Relaxed point defects in Zr2TiN (Immm)

Each is one defect in a periodic cell, named by the atoms that it adds and removes. Nearby atoms may have rearranged, and its site needn't be the most stable one. Unless it was free, the lattice is the bulk crystal's, which may come from another functional.

One interstitial S atom (N16STi16Zr32), relaxed in r2SCAN with the lattice free:
65
Lattice="6.6615 8.187 0 6.6615 -8.1871 0 -6.6615 0 -10.0496" pbc="T T T"
N 0.004 -2.048 -10.024
Zr 4.97 -2.048 -8.579
Zr 1.698 6.139 -8.579
Zr 1.675 -6.118 -8.545
Zr -1.665 -2.048 -8.512
Zr 1.672 -2.048 -8.512
Zr -1.668 2.022 -8.545
Zr 1.675 2.022 -8.545
Zr 4.994 2.069 -8.545
S 6.665 -2.048 -6.751
Zr 0.004 -4.123 -6.544
Zr 3.31 -4.12 -6.544
Zr -3.303 0.024 -6.544
Zr 0.004 0.027 -6.544
Zr 3.31 0.024 -6.544
Zr 6.665 0.324 -6.494
Zr 0.004 3.767 -6.494
Zr 3.358 4.067 -6.544
Ti 5.025 -2.048 -5.069
Ti 1.644 6.139 -5.069
N 1.667 -4.085 -5.013
N 4.996 -4.123 -4.997
Ti -1.641 -2.048 -5.027
Ti 1.648 -2.048 -5.027
N -1.66 -0.011 -5.013
N 1.667 -0.011 -5.013
N 4.996 0.028 -4.997
N 8.335 0.028 -4.997
N 1.673 4.064 -4.997
N 5.001 4.102 -5.013
Ti 4.948 -6.168 -4.926
Ti 1.721 -6.115 -4.926
Ti 1.721 2.019 -4.926
Ti 4.948 2.072 -4.926
Zr 3.337 -4.05 -3.475
Zr 0.004 -0.012 -3.477
Zr 3.337 -0.045 -3.475
Zr 9.993 -0.045 -3.475
Zr 3.331 4.137 -3.475
Zr 6.665 4.103 -3.477
Zr 6.665 -4.079 -3.449
Zr 6.665 -0.017 -3.449
Zr 5.002 -6.141 -1.55
Zr 1.671 -2.048 -1.545
Zr 5.011 -2.048 -1.523
Zr 8.319 -2.048 -1.523
Zr 1.667 2.046 -1.55
Zr 5.002 2.045 -1.55
Zr 8.329 2.045 -1.55
Zr 4.998 6.139 -1.545
N 6.665 -6.131 -0.021
Ti 3.341 -4.098 -0.028
Ti 6.665 -4.092 -0.012
N 3.353 -2.048 -0.015
N 9.978 -2.048 -0.015
Ti 0.004 0.016 -0.047
Ti 3.341 0.003 -0.028
Ti 6.665 -0.004 -0.012
Ti 9.989 0.003 -0.028
N 3.334 2.046 -0.028
N 6.665 2.035 -0.021
N 9.996 2.046 -0.028
Ti 3.328 4.089 -0.028
Ti 6.665 4.075 -0.047
N 6.665 6.139 -0.015
